Relaxed structures from a DFT study of an O vacancy in amorphous In-Ga-Zn oxide (In:Ga:Zn = 1:1:2)

They can include metastable forms and reference structures, such as a clean host or a free molecule. Learned potentials proposed many of the starting structures, and made any amorphous part.

A periodic cell (Ga18In18O89Zn36, charge +2), relaxed in r2SCAN:
161
Lattice="12.7258 0 0 0 12.7258 0 0 0 12.7258" pbc="T T T"
Zn 10.743 7.327 0.045
In 3.517 2.212 0.164
O 4.33 4.111 0.19
Ga 0.617 8.88 0.205
O 7.163 11.704 0.158
O 12.447 1.081 0.349
O 9.959 12.273 0.343
O 9.917 2.478 0.416
Zn 6.343 10.017 0.368
Zn 0.684 5.64 0.621
O 7.381 8.31 0.657
O 12.383 10.415 0.698
O 2.312 8.419 0.799
O 12.498 7.404 0.886
In 0.957 12.195 1.028
Ga 8.306 3.134 1.058
Zn 3.475 9.928 1.129
O 7.032 1.779 1.171
O 2.178 1.257 1.424
O 12.255 4.31 1.388
Zn 10.73 0.927 1.622
O 2.538 5.788 1.59
O 9.613 9.824 1.601
Zn 8.497 11.619 1.584
Zn 0.391 2.508 1.772
O 5.598 5.781 1.882
Ga 4.067 4.721 2.016
O 10.117 6.908 1.983
Ga 8.785 8.231 1.953
O 5.25 9.633 2.049
O 2.428 11.115 2.192
Zn 10.62 4.975 2.401
O 4.309 2.764 2.522
In 5.87 7.691 2.541
O 8.874 4.037 2.57
In 11.208 10.714 2.622
Zn 2.15 7.451 2.677
Zn 3.152 0.133 2.789
Zn 5.942 1.554 2.802
Zn 11.851 7.497 2.796
O 5.011 12.62 2.794
O 11.666 1.879 3.004
O 0.053 12.021 3.037
O 9.885 12.313 3.032
Ga 5.663 11 3.317
O 7.474 11.261 3.318
O 7.736 7.944 3.411
O 1.387 2.878 3.577
O 0.648 6.687 3.605
O 12.012 9.168 3.711
O 3.45 4.815 3.915
O 2.59 8.837 3.941
Ga 3.198 2.949 3.992
In 1.346 10.548 4.012
Ga 7.967 3.764 4.115
In 0.836 4.784 4.12
Zn 0.3 0.971 4.207
O 7.055 2.149 4.231
O 11.399 4.694 4.238
Ga 8.887 11.645 4.413
O 2.139 0.007 4.509
Zn 10.859 2.796 4.463
O 5.387 7.362 4.676
O 6.938 5.044 4.92
O 5.042 10.331 4.861
Zn 4.835 5.543 5.017
In 7.624 7.045 5.275
O 9.174 3.07 5.399
O 9.767 10.323 5.364
In 3.916 8.642 5.495
O 3.33 2.35 5.708
Zn 10.888 5.742 5.743
O 12.063 1.887 5.838
O 9.692 7.221 5.751
In 11.465 9.024 5.818
O 8.797 0.045 5.911
Ga 7.958 1.674 5.852
O 0.375 10.382 5.851
Ga 2.999 0.527 6.04
O 1.29 4.748 6.243
O 12.231 7.11 6.55
Zn 5.662 11.069 6.497
O 4.669 12.697 6.605
Zn 6.435 4.011 6.679
O 4.768 4.928 6.844
O 2.806 7.343 6.837
Zn 10.674 1.059 6.858
Ga 1.201 6.518 6.933
O 6.651 2.138 7.048
Zn 12.705 3.28 7.074
In 3.063 3.771 7.31
O 7.438 7.436 7.347
In 9.262 10.955 7.313
Zn 0.366 11.624 7.301
O 1.878 0.14 7.42
O 11.06 4.469 7.43
O 4.509 9.597 7.364
O 7.188 10.48 7.524
O 7.943 4.741 7.663
Zn 9.331 7.679 7.67
O 11.226 12.173 7.759
Ga 5.394 1.062 7.886
O 9.285 1.931 7.907
O 10.442 9.278 7.92
Ga 9.44 3.757 8.099
Zn 6.285 8.807 8.073
O 1.322 2.973 8.432
Zn 11.679 6.101 8.396
O 4.094 2.194 8.524
Zn 3.666 6.71 8.48
In 2.976 10.186 8.557
O 0.976 10.339 8.668
O 0.808 6.191 8.82
In 6.833 5.893 8.972
O 6.356 0.179 9.136
O 5.375 7.327 9.071
Zn 8.108 1.014 9.156
In 2.325 1.122 9.249
O 3.236 4.934 9.166
O 8.936 11.889 9.233
O 10.249 6.938 9.29
Zn 7.043 11.154 9.486
Ga 10.738 12.28 9.553
O 3.474 11.915 9.715
O 3.023 8.427 9.794
O 9.285 4.054 9.941
Zn 10.905 8.964 9.874
Zn 4.366 3.532 10.055
O 0.657 0.34 10.238
In 1.443 4.305 10.187
O 6.05 4.367 10.331
Zn 1.349 7.464 10.255
O 6.77 9.461 10.338
O 10.758 1.124 10.469
O 11.321 10.863 10.547
Ga 9.486 5.78 10.582
In 0.708 10.942 10.61
O 7.814 6.567 10.735
In 4.883 8.544 10.769
O 2.808 2.598 10.915
Zn 7.685 3.379 10.851
O 0.309 8.844 11.101
O 7.713 1.448 11.16
O 12.597 3.328 11.194
Ga 12.412 1.512 11.253
Zn 8.04 8.388 11.448
Ga 3.816 11.797 11.509
O 1.553 5.942 11.58
O 9.961 8.728 11.639
Zn 9.471 0.973 11.89
O 10.633 5.631 11.947
O 4.583 10.206 12.121
O 2.087 11.404 12.129
O 4.72 0.573 12.207
O 4.84 7.063 12.166
Zn 11.173 3.859 12.428
In 6.011 5.391 12.414
Zn 10.517 10.512 12.406
Ga 6.577 0.649 12.468
O 7.751 4.345 12.56
Zn 3.054 6.673 12.622

A periodic cell (Ga18In18O89Zn36, charge +2), relaxed in HSE06:
161
Lattice="12.7258 0 0 0 12.7258 0 0 0 12.7258" pbc="T T T"
Zn 10.759 7.322 0.039
In 3.503 2.196 0.141
O 4.314 4.077 0.221
Ga 0.638 8.894 0.216
O 7.151 11.717 0.182
O 12.459 1.077 0.346
Zn 6.332 10.024 0.35
O 9.96 12.271 0.343
O 9.907 2.486 0.411
Zn 0.688 5.653 0.634
O 7.385 8.319 0.669
O 12.394 10.421 0.708
O 2.32 8.419 0.826
O 12.507 7.423 0.882
In 0.965 12.201 1.033
Ga 8.3 3.137 1.058
O 7.02 1.793 1.166
Zn 3.485 9.926 1.152
O 2.189 1.26 1.417
O 12.244 4.313 1.369
Zn 10.735 0.926 1.615
O 2.534 5.785 1.595
O 9.627 9.817 1.605
Zn 8.508 11.607 1.586
Zn 0.378 2.518 1.777
O 5.56 5.799 1.872
Ga 4.05 4.713 2.034
O 10.12 6.912 1.972
Ga 8.79 8.232 1.953
O 5.262 9.623 2.057
O 2.423 11.119 2.195
Zn 10.615 4.976 2.396
In 5.887 7.689 2.541
O 4.298 2.771 2.561
O 8.869 4.034 2.57
In 11.218 10.713 2.613
Zn 2.138 7.459 2.69
Zn 3.157 0.131 2.788
Zn 5.924 1.56 2.796
Zn 11.848 7.516 2.789
O 5.016 12.612 2.822
O 11.665 1.872 3.005
O 0.058 12.016 3.032
O 9.901 12.293 3.038
Ga 5.68 10.994 3.32
O 7.488 11.249 3.325
O 7.744 7.916 3.406
O 1.379 2.905 3.575
O 0.635 6.674 3.586
O 11.987 9.175 3.721
O 3.44 4.827 3.924
Ga 3.181 2.969 4.009
O 2.565 8.856 3.966
In 1.344 10.57 4.02
Ga 7.969 3.758 4.114
In 0.824 4.793 4.134
Zn 0.292 0.97 4.208
O 7.056 2.15 4.215
O 11.399 4.696 4.235
Ga 8.899 11.634 4.413
O 2.137 0.015 4.513
Zn 10.868 2.799 4.471
O 5.382 7.363 4.663
O 6.95 5.041 4.922
O 5.071 10.311 4.859
Zn 4.829 5.551 5.028
In 7.631 7.029 5.263
O 9.166 3.051 5.391
O 9.758 10.321 5.383
In 3.918 8.645 5.478
O 3.298 2.36 5.718
Zn 10.898 5.744 5.746
O 9.685 7.203 5.738
Ga 7.943 1.662 5.824
O 12.052 1.887 5.849
In 11.467 9.044 5.818
O 0.358 10.402 5.841
O 8.785 0.041 5.904
Ga 2.989 0.54 6.045
O 1.28 4.761 6.243
O 12.238 7.129 6.54
Zn 5.643 11.074 6.498
O 4.656 12.705 6.603
Zn 6.441 4.01 6.681
O 4.759 4.901 6.836
O 2.82 7.33 6.817
Zn 10.656 1.052 6.863
Ga 1.207 6.532 6.931
O 6.649 2.128 7.024
Zn 12.705 3.282 7.079
In 3.054 3.773 7.314
O 7.436 7.423 7.319
O 4.485 9.596 7.347
In 9.244 10.951 7.312
Zn 0.373 11.623 7.309
O 1.87 0.164 7.422
O 11.052 4.472 7.435
O 7.174 10.47 7.534
Zn 9.331 7.669 7.647
O 7.926 4.73 7.699
O 11.222 12.17 7.76
Ga 5.396 1.064 7.878
O 9.289 1.935 7.928
O 10.421 9.283 7.907
Zn 6.264 8.786 8.006
Ga 9.436 3.755 8.111
O 1.329 2.985 8.435
Zn 11.695 6.103 8.383
O 4.093 2.187 8.518
Zn 3.678 6.712 8.473
In 2.996 10.178 8.584
O 1.008 10.352 8.673
O 0.82 6.213 8.811
In 6.84 5.898 8.994
O 6.357 0.17 9.115
O 5.395 7.333 9.06
Zn 8.107 0.999 9.159
In 2.326 1.126 9.242
O 3.231 4.932 9.157
O 8.939 11.873 9.227
O 10.264 6.943 9.269
Zn 7.041 11.138 9.484
Ga 10.738 12.267 9.547
O 3.476 11.905 9.723
O 3.054 8.418 9.787
O 9.293 4.061 9.947
Zn 10.861 8.976 9.854
Zn 4.371 3.534 10.028
O 0.675 0.342 10.238
In 1.457 4.3 10.194
O 6.047 4.376 10.345
Zn 1.364 7.465 10.264
O 6.757 9.484 10.418
O 10.77 1.096 10.478
O 11.334 10.855 10.535
Ga 9.509 5.79 10.56
In 0.714 10.949 10.606
O 7.848 6.578 10.706
In 4.899 8.532 10.772
O 2.814 2.598 10.906
Zn 7.693 3.398 10.868
O 0.373 8.87 11.12
O 7.708 1.454 11.161
O 12.608 3.314 11.177
Ga 12.42 1.502 11.251
Zn 8.046 8.376 11.466
Ga 3.809 11.79 11.517
O 1.56 5.934 11.576
O 9.97 8.73 11.635
Zn 9.472 0.977 11.892
O 10.643 5.635 11.928
O 4.834 7.025 12.124
O 4.559 10.196 12.126
O 2.074 11.428 12.127
O 4.718 0.569 12.204
Zn 11.181 3.86 12.406
In 5.968 5.351 12.435
Zn 10.538 10.513 12.406
Ga 6.575 0.655 12.473
O 7.724 4.354 12.579
Zn 3.053 6.677 12.641

A periodic cell (Ga18In18O89Zn36, charge +2), relaxed in r2SCAN:
161
Lattice="12.7258 0 0 0 12.7258 0 0 0 12.7258" pbc="T T T"
Zn 6.439 10.066 0.024
Zn 11.321 3.888 0.063
Zn 10.796 7.251 0.085
O 7.264 11.776 0.075
Ga 0.685 8.841 0.221
O 12.555 0.987 0.447
O 10.058 12.291 0.397
O 9.992 2.477 0.584
O 7.5 8.207 0.632
In 3.995 2.185 0.726
Zn 0.857 5.657 0.677
O 12.426 10.371 0.733
O 12.554 7.354 0.941
O 2.319 8.457 0.927
Ga 8.287 3.076 1.107
Zn 3.574 9.894 1.096
In 1.079 12.094 1.089
O 6.92 1.804 1.153
O 2.343 1.178 1.485
Zn 8.54 11.71 1.548
O 12.713 4.236 1.581
O 2.803 5.453 1.564
Zn 10.87 0.958 1.725
O 5.848 5.565 1.681
O 9.599 9.911 1.659
Zn 0.698 2.368 1.769
O 5.448 9.783 1.822
Ga 8.777 8.338 2.032
O 10.129 7.015 2.058
In 5.947 7.655 2.061
O 2.506 10.975 2.338
Zn 2.454 7.276 2.458
O 4.501 2.969 2.623
Ga 4.34 5.033 2.563
In 11.247 10.755 2.628
O 5.024 0.016 2.737
Zn 9.928 5.254 2.686
O 8.674 3.834 2.757
Zn 12.045 7.503 2.817
Zn 3.165 0.023 2.954
Zn 6.118 1.554 3.01
O 11.84 2.006 3.048
O 0.112 12.064 3.024
Ga 5.762 11.09 3.118
O 10.025 12.406 3.131
O 4.239 7.393 3.217
O 7.509 11.606 3.247
O 7.589 8.02 3.384
O 1.647 2.752 3.722
O 0.948 6.606 3.668
O 12.018 9.163 3.709
In 0.568 4.526 3.794
O 11.197 4.794 4.097
In 1.267 10.583 4.146
Ga 3.402 3.02 4.233
Zn 0.321 0.982 4.298
O 3.855 4.813 4.334
Zn 10.723 2.779 4.398
Ga 7.791 3.762 4.422
Ga 8.892 11.798 4.431
O 2.161 12.61 4.62
O 6.792 2.213 4.694
O 6.97 5.321 4.696
O 5.113 10.438 4.692
O 2.136 8.793 4.805
In 4.19 8.568 5.007
In 7.77 7.154 5.298
O 9.516 10.319 5.349
O 9.138 3.022 5.487
Ga 1.348 7.181 5.483
Zn 5.197 5.533 5.616
O 3.831 2.07 5.739
Zn 10.964 5.86 5.671
O 9.823 7.395 5.705
O 11.938 1.879 5.801
O 5.723 7.47 5.849
In 11.282 9.143 5.789
O 12.679 10.71 5.76
O 1.014 4.732 5.929
O 8.733 0.075 5.991
Ga 3.038 0.455 6.114
Ga 7.837 1.711 6.295
O 12.41 7.319 6.289
Zn 5.615 10.925 6.458
O 2.821 6.788 6.555
Zn 10.559 1.071 6.84
Zn 12.583 3.398 6.841
Zn 5.154 2.812 7.141
O 4.293 12.206 7.145
O 4.624 4.605 7.206
O 4.313 9.382 7.16
O 1.635 0.395 7.285
O 10.993 4.649 7.268
In 9.146 10.974 7.327
Zn 0.221 11.739 7.305
O 7.673 4.375 7.479
In 2.514 4.862 7.528
O 7.777 7.268 7.505
O 6.435 1.428 7.561
Zn 6.279 8.515 7.598
O 7.058 10.366 7.636
Zn 9.547 7.69 7.823
O 11.123 12.253 7.828
O 9.111 1.931 7.88
Ga 9.362 3.826 7.86
O 10.459 9.39 7.95
Zn 12.072 6.296 8.019
Zn 3.709 7.577 8.028
O 1.035 3.258 8.411
In 3.072 10.486 8.36
O 1.07 10.548 8.608
Ga 4.974 0.36 8.709
In 6.853 5.746 8.78
O 4.058 1.975 8.945
O 0.992 6.175 8.902
In 2.003 1.484 8.959
O 5.407 7.299 8.957
Zn 7.823 0.964 9.172
O 10.726 6.994 9.272
O 8.843 11.891 9.254
O 3.064 4.633 9.604
O 3.09 8.619 9.636
Ga 10.636 12.28 9.601
O 9.524 4.097 9.719
Zn 7.149 10.858 9.667
O 3.581 12.027 9.701
Zn 11.106 8.941 9.943
O 6.265 12.554 9.858
Zn 4.507 3.558 10.148
In 1.081 4.522 10.237
Zn 1.533 7.529 10.245
O 0.871 0.493 10.347
O 6.274 4.322 10.281
Ga 9.827 5.769 10.417
O 8.107 6.476 10.495
O 10.838 1.099 10.552
O 11.387 10.901 10.558
In 0.781 11.01 10.58
In 4.899 8.404 10.737
Zn 8.019 3.476 10.757
O 6.829 9.362 10.798
O 0.43 8.89 11.095
O 7.839 1.557 11.155
Ga 12.453 1.474 11.383
O 0.006 3.281 11.485
Zn 8.207 8.138 11.458
Ga 3.854 11.83 11.513
O 1.594 6.032 11.664
O 10.094 8.697 11.7
Zn 9.536 1.011 11.972
O 10.797 5.555 11.956
O 4.533 10.176 12.017
O 4.891 6.862 12.106
O 2.131 11.412 12.127
O 4.731 0.625 12.214
O 4.325 3.824 12.221
Ga 6.614 0.661 12.297
In 6.167 5.214 12.298
Zn 3.361 5.672 12.359
Zn 10.59 10.512 12.434
O 7.979 4.319 12.553

A periodic cell (Ga18In18O89Zn36, charge +2), relaxed in HSE06:
161
Lattice="12.7258 0 0 0 12.7258 0 0 0 12.7258" pbc="T T T"
Zn 11.337 3.885 0.046
Zn 6.425 10.066 0.038
Zn 10.805 7.252 0.086
O 7.26 11.772 0.087
Ga 0.7 8.849 0.226
O 12.568 0.982 0.44
O 10.057 12.291 0.392
O 9.992 2.485 0.578
In 3.967 2.16 0.697
Zn 0.857 5.666 0.679
O 7.494 8.201 0.658
O 12.433 10.372 0.739
O 12.562 7.367 0.94
O 2.319 8.455 0.94
Ga 8.296 3.079 1.109
Zn 3.586 9.873 1.134
In 1.08 12.092 1.094
O 6.946 1.795 1.165
O 2.341 1.169 1.485
O 2.808 5.462 1.549
O 12.712 4.247 1.586
Zn 8.551 11.697 1.551
Zn 10.873 0.948 1.713
O 5.823 5.586 1.671
O 9.605 9.902 1.668
Zn 0.685 2.373 1.782
O 5.464 9.783 1.844
Ga 8.782 8.333 2.041
O 10.135 7.019 2.056
In 5.963 7.654 2.11
O 2.49 10.969 2.343
Ga 4.336 4.964 2.509
Zn 2.485 7.263 2.465
O 4.477 2.954 2.583
In 11.251 10.746 2.621
Zn 9.938 5.26 2.695
O 5.023 0.005 2.756
O 8.667 3.855 2.75
Zn 12.058 7.516 2.813
Zn 3.162 0.008 2.953
Zn 6.117 1.541 3.002
O 11.829 1.993 3.044
O 0.109 12.05 3.02
Ga 5.779 11.093 3.132
O 10.035 12.383 3.131
O 4.243 7.475 3.231
O 7.521 11.605 3.257
O 7.611 7.996 3.401
O 1.637 2.781 3.7
O 0.961 6.622 3.685
O 12.008 9.169 3.715
In 0.575 4.55 3.806
O 11.209 4.798 4.099
Ga 3.387 3.025 4.215
In 1.258 10.592 4.154
Zn 0.294 0.97 4.296
O 3.861 4.808 4.282
Zn 10.728 2.788 4.402
Ga 7.788 3.762 4.411
Ga 8.904 11.796 4.434
O 2.148 12.602 4.619
O 6.791 2.219 4.677
O 6.973 5.316 4.713
O 5.142 10.451 4.71
O 2.15 8.833 4.843
In 4.203 8.608 5.013
In 7.762 7.137 5.317
O 9.522 10.33 5.367
O 9.123 3.018 5.476
Ga 1.351 7.233 5.489
Zn 5.174 5.537 5.596
O 3.821 2.041 5.687
Zn 10.966 5.857 5.677
O 9.818 7.389 5.703
O 11.917 1.873 5.799
O 5.71 7.471 5.843
In 11.275 9.149 5.787
O 12.68 10.693 5.767
O 1.004 4.699 5.929
O 8.734 0.08 5.987
Ga 3.023 0.447 6.109
Ga 7.833 1.715 6.281
O 12.407 7.331 6.285
Zn 5.614 10.953 6.478
O 2.785 6.786 6.577
Zn 10.536 1.06 6.837
Zn 12.566 3.389 6.844
Zn 5.121 2.788 7.096
O 4.554 4.566 7.143
O 4.319 9.387 7.17
O 4.274 12.215 7.153
O 1.62 0.417 7.273
O 10.984 4.651 7.274
In 9.143 10.973 7.331
Zn 0.226 11.729 7.309
O 6.43 1.444 7.531
O 7.692 4.427 7.513
In 2.483 4.859 7.515
O 7.778 7.293 7.498
Zn 6.279 8.523 7.591
O 7.065 10.373 7.638
Zn 9.556 7.69 7.805
O 11.129 12.257 7.829
O 9.102 1.945 7.876
Ga 9.359 3.833 7.881
O 10.451 9.398 7.944
Zn 12.077 6.3 8.015
Zn 3.735 7.561 8.019
O 1.013 3.259 8.418
In 3.088 10.456 8.389
O 1.101 10.569 8.622
Ga 4.951 0.354 8.72
In 6.899 5.785 8.818
In 1.981 1.5 8.939
O 0.979 6.168 8.916
O 4.032 1.956 8.952
O 5.428 7.302 8.96
Zn 7.818 0.962 9.158
O 8.857 11.887 9.248
O 10.725 6.997 9.262
O 3.046 4.619 9.58
O 3.109 8.598 9.635
Ga 10.644 12.276 9.596
O 9.523 4.101 9.736
Zn 7.151 10.861 9.665
O 3.621 11.974 9.718
O 6.276 12.564 9.822
Zn 11.084 8.948 9.935
Zn 4.505 3.573 10.123
In 1.082 4.519 10.231
O 0.895 0.499 10.342
O 6.268 4.342 10.283
Zn 1.536 7.525 10.25
Ga 9.842 5.774 10.415
O 8.134 6.495 10.496
O 10.859 1.082 10.556
O 11.403 10.902 10.55
In 0.788 11.016 10.583
In 4.906 8.396 10.737
Zn 8.007 3.482 10.768
O 6.816 9.367 10.806
O 0.461 8.906 11.106
O 7.836 1.553 11.161
Ga 12.473 1.467 11.38
O 0.021 3.273 11.472
Zn 8.199 8.147 11.481
Ga 3.856 11.809 11.531
O 1.587 6.018 11.657
O 10.094 8.701 11.7
Zn 9.548 1.021 11.965
O 10.796 5.558 11.956
O 4.521 10.155 12.036
O 4.89 6.83 12.055
O 2.123 11.433 12.125
O 4.745 0.607 12.223
O 4.314 3.805 12.222
Ga 6.629 0.663 12.321
In 6.143 5.194 12.304
Zn 3.354 5.671 12.342
Zn 10.607 10.515 12.432
O 7.947 4.313 12.563

A periodic cell (Ga18In18O89Zn36, charge +2), relaxed in r2SCAN:
161
Lattice="12.7258 0 0 0 12.7258 0 0 0 12.7258" pbc="T T T"
Zn 0.074 5.59 0.05
Zn 10.688 7.515 0.035
Ga 0.715 8.877 0.032
Zn 6.326 10.027 0.01
In 3.437 2.013 0.211
O 9.905 2.511 0.346
O 12.605 1 0.42
O 7.516 8.021 0.428
O 10.026 12.295 0.464
O 2.361 8.259 0.605
O 12.376 10.31 0.657
O 12.494 7.476 0.787
Ga 8.257 3.105 0.997
In 1.047 11.988 1.043
O 7.187 1.616 1.098
Zn 3.587 9.614 1.337
O 2.871 5.43 1.401
Zn 8.458 11.609 1.424
Zn 10.85 1.064 1.493
O 4.703 2.978 1.506
O 12.087 4.645 1.531
O 2.289 1.017 1.621
O 9.491 9.839 1.569
O 5.804 5.853 1.792
O 5.568 9.71 1.838
O 10.113 7.014 1.933
Ga 8.689 8.223 1.895
Zn 0.658 1.998 2.148
Ga 4.388 4.691 2.1
Zn 10.301 5.083 2.22
Zn 2.314 7.068 2.308
O 2.426 10.804 2.311
Zn 5.835 1.664 2.549
O 8.734 4.029 2.523
In 11.2 10.585 2.493
O 5.042 12.656 2.572
Zn 11.971 7.53 2.668
In 5.708 7.72 2.738
O 0.071 11.92 2.907
O 11.665 1.83 3.034
Zn 3.218 12.556 2.957
O 3.682 8.103 3.147
Ga 5.831 11.092 3.096
Ga 0.198 4.796 3.156
O 7.597 11.57 3.157
O 1.376 3.424 3.277
O 7.679 7.971 3.363
O 10.228 12.193 3.45
O 0.826 6.524 3.521
O 11.993 9.088 3.726
O 4.139 4.522 3.927
O 6.818 2.233 4.099
Ga 7.926 3.745 4.111
O 11.3 4.75 4.119
In 1.215 10.582 4.16
Zn 11.88 0.175 4.363
Zn 10.916 2.852 4.5
Ga 8.874 11.53 4.452
Ga 2.633 3.684 4.556
O 2.338 12.347 4.628
O 5.302 10.402 4.677
O 5.615 7.353 4.958
O 7.15 5.055 5.092
In 4.051 8.758 5.17
O 9.103 2.807 5.261
Zn 5.073 5.535 5.256
In 7.726 7.137 5.293
O 1.956 9.104 5.418
O 9.341 10.105 5.478
O 12.315 11.039 5.52
Ga 7.714 1.533 5.579
In 1.411 6.855 5.645
Zn 10.886 5.749 5.713
O 9.74 7.285 5.747
O 11.849 1.616 5.8
O 2.977 2.364 5.787
O 1.928 4.817 5.849
In 11.234 9.092 5.777
O 8.633 12.713 5.925
Ga 2.91 0.524 6.056
O 12.255 7.216 6.379
Zn 5.553 11.133 6.456
O 4.574 0.032 6.666
Zn 10.309 1.085 6.842
Zn 6.639 3.953 6.827
O 3.034 7.321 6.85
O 6.672 2.039 6.992
Zn 0.444 2.075 7.053
O 4.956 4.867 7.056
O 4.459 9.627 7.137
Zn 0.168 11.699 7.217
O 10.95 4.58 7.312
O 1.576 0.403 7.358
In 3.117 3.838 7.419
O 7.522 7.453 7.415
In 9.127 10.94 7.421
O 7.041 10.515 7.626
Zn 9.403 7.683 7.729
In 2.514 9.246 7.735
Zn 6.137 8.762 7.771
O 11.057 12.263 7.781
Ga 5.395 1.063 7.928
O 8.006 4.702 7.93
O 10.455 9.347 7.913
Zn 11.915 6.085 8.113
O 9.319 2.002 8.168
Ga 9.573 3.806 8.234
O 0.88 10.279 8.336
O 1.387 2.922 8.438
Zn 3.643 6.569 8.513
O 4.141 2.214 8.61
O 0.805 5.989 8.963
In 6.78 5.971 8.982
O 5.351 7.43 8.999
O 6.289 0.185 9.23
Zn 8.04 1.024 9.194
O 10.511 7.007 9.201
In 2.426 1.121 9.314
O 3.266 4.872 9.291
O 8.885 11.882 9.361
O 2.892 8.29 9.621
Zn 6.947 11.133 9.56
Ga 10.709 12.341 9.581
Zn 11.19 9.037 9.795
O 3.174 11.894 9.758
Zn 4.459 3.567 10.139
O 9.544 4.116 10.136
In 1.358 4.297 10.13
O 0.687 0.425 10.21
Zn 1.25 7.352 10.203
O 6.114 4.433 10.311
In 1.005 11 10.283
Ga 9.707 5.961 10.476
O 11.529 10.967 10.464
O 10.779 1.103 10.637
O 6.685 9.56 10.64
O 7.984 6.653 10.672
In 4.706 8.571 10.657
Zn 7.707 3.522 10.831
O 0.357 8.895 10.93
O 7.706 1.565 11.137
O 2.896 2.695 11.072
O 12.58 3.313 11.263
Zn 8.2 8.558 11.271
Ga 12.471 1.473 11.357
O 10.072 8.869 11.529
Ga 3.743 11.707 11.479
O 1.509 5.883 11.586
Zn 10.761 3.733 11.805
Zn 9.373 0.91 11.928
O 10.812 5.74 11.929
O 4.856 6.951 11.933
O 4.695 0.479 12.142
O 4.443 10.114 12.085
O 2.018 11.281 12.111
Ga 6.546 0.642 12.344
Zn 10.707 10.647 12.257
In 6.643 6.102 12.534
Zn 3.118 6.444 12.486
O 7.831 4.431 12.565
O 7.247 11.706 12.622

A periodic cell (Ga18In18O89Zn36, charge +2), relaxed in HSE06:
161
Lattice="12.7258 0 0 0 12.7258 0 0 0 12.7258" pbc="T T T"
Zn 0.069 5.609 0.044
Zn 10.681 7.513 0.044
Ga 0.719 8.883 0.033
Zn 6.283 10.083 0.002
In 3.448 2.003 0.205
O 9.895 2.525 0.33
O 12.616 0.996 0.407
O 7.549 7.991 0.458
O 10.029 12.298 0.462
O 2.356 8.257 0.614
O 12.382 10.313 0.668
O 12.491 7.489 0.78
Ga 8.253 3.113 0.992
In 1.045 11.988 1.048
O 7.182 1.631 1.095
O 2.885 5.438 1.415
Zn 3.583 9.6 1.37
Zn 8.474 11.601 1.434
Zn 10.865 1.081 1.466
O 4.691 2.975 1.499
O 12.092 4.664 1.534
O 2.29 1.018 1.606
O 9.503 9.834 1.596
O 5.793 5.864 1.816
O 5.577 9.713 1.839
O 10.118 7.016 1.946
Ga 8.7 8.225 1.928
Zn 0.667 2.004 2.147
Ga 4.389 4.682 2.104
Zn 10.304 5.084 2.229
Zn 2.325 7.069 2.32
O 2.416 10.807 2.311
O 8.726 4.037 2.516
In 11.211 10.584 2.502
Zn 5.836 1.661 2.55
O 5.046 12.652 2.605
Zn 11.978 7.533 2.665
In 5.718 7.728 2.753
O 0.08 11.912 2.912
Zn 3.212 12.554 2.946
O 11.669 1.829 3.022
O 3.702 8.115 3.138
Ga 5.841 11.09 3.104
Ga 0.198 4.806 3.155
O 7.603 11.561 3.167
O 1.369 3.436 3.278
O 7.677 7.963 3.381
O 0.83 6.528 3.525
O 10.236 12.176 3.455
O 11.976 9.087 3.726
O 4.135 4.494 3.924
O 6.826 2.236 4.096
Ga 7.924 3.746 4.105
O 11.306 4.75 4.119
In 1.224 10.589 4.17
Zn 11.879 0.181 4.348
Zn 10.925 2.849 4.497
Ga 8.878 11.538 4.458
Ga 2.618 3.694 4.56
O 2.356 12.334 4.633
O 5.311 10.388 4.676
O 5.605 7.349 4.96
O 7.149 5.053 5.086
O 9.104 2.813 5.244
Zn 5.073 5.522 5.24
In 4.053 8.762 5.163
In 7.716 7.118 5.301
O 1.971 9.09 5.386
O 9.353 10.123 5.487
O 12.334 11.009 5.528
Ga 7.72 1.548 5.58
In 1.403 6.869 5.646
Zn 10.881 5.755 5.709
O 9.728 7.288 5.733
O 11.845 1.608 5.796
O 2.897 2.36 5.792
O 1.93 4.838 5.843
In 11.228 9.095 5.768
O 8.629 12.724 5.919
Ga 2.915 0.517 6.058
O 12.25 7.226 6.369
Zn 5.547 11.128 6.455
O 4.584 0.041 6.651
Zn 6.619 3.963 6.847
Zn 10.313 1.085 6.855
O 3.006 7.329 6.864
O 6.665 2.046 6.981
Zn 0.483 2.058 7.02
O 4.918 4.846 7.029
O 4.457 9.614 7.127
Zn 0.173 11.68 7.224
O 10.928 4.605 7.316
O 1.584 0.39 7.355
In 3.093 3.833 7.414
O 7.522 7.449 7.407
In 9.128 10.937 7.418
O 7.047 10.507 7.624
Zn 9.406 7.687 7.71
Zn 6.139 8.753 7.759
In 2.532 9.228 7.753
O 11.061 12.261 7.782
Ga 5.396 1.069 7.919
O 7.998 4.722 7.924
O 10.451 9.352 7.904
Zn 11.906 6.1 8.113
O 9.312 2.019 8.163
Ga 9.558 3.821 8.228
O 0.925 10.281 8.346
O 1.385 2.915 8.439
Zn 3.669 6.558 8.502
O 4.122 2.198 8.588
O 0.772 5.985 8.997
In 6.803 5.982 9.008
O 5.369 7.425 9.007
O 6.294 0.185 9.208
Zn 8.047 1.017 9.193
O 10.497 7.02 9.205
In 2.417 1.121 9.309
O 3.244 4.865 9.274
O 8.893 11.878 9.346
Zn 6.953 11.129 9.546
O 2.919 8.277 9.627
Ga 10.715 12.33 9.577
Zn 11.174 9.036 9.8
O 3.17 11.913 9.77
Zn 4.444 3.56 10.109
O 9.53 4.132 10.129
In 1.349 4.298 10.122
O 0.686 0.418 10.199
O 6.114 4.398 10.233
Zn 1.274 7.346 10.218
In 1.008 11.002 10.285
Ga 9.705 5.971 10.477
O 11.536 10.961 10.457
O 10.782 1.084 10.637
O 7.985 6.653 10.69
In 4.719 8.552 10.668
O 6.678 9.57 10.665
Zn 7.689 3.526 10.832
O 0.379 8.903 10.934
O 7.701 1.561 11.135
O 2.906 2.68 11.077
O 12.58 3.299 11.242
Ga 12.474 1.463 11.345
Zn 8.189 8.557 11.306
O 10.067 8.875 11.539
Ga 3.73 11.708 11.483
O 1.524 5.865 11.591
Zn 10.762 3.732 11.771
Zn 9.372 0.914 11.927
O 10.803 5.741 11.928
O 4.875 6.933 11.933
O 4.419 10.108 12.07
O 2.004 11.302 12.11
O 4.701 0.466 12.155
Ga 6.549 0.651 12.35
Zn 10.725 10.65 12.259
Zn 3.126 6.441 12.5
O 7.772 4.422 12.568
In 6.654 6.124 12.585
O 7.251 11.723 12.642
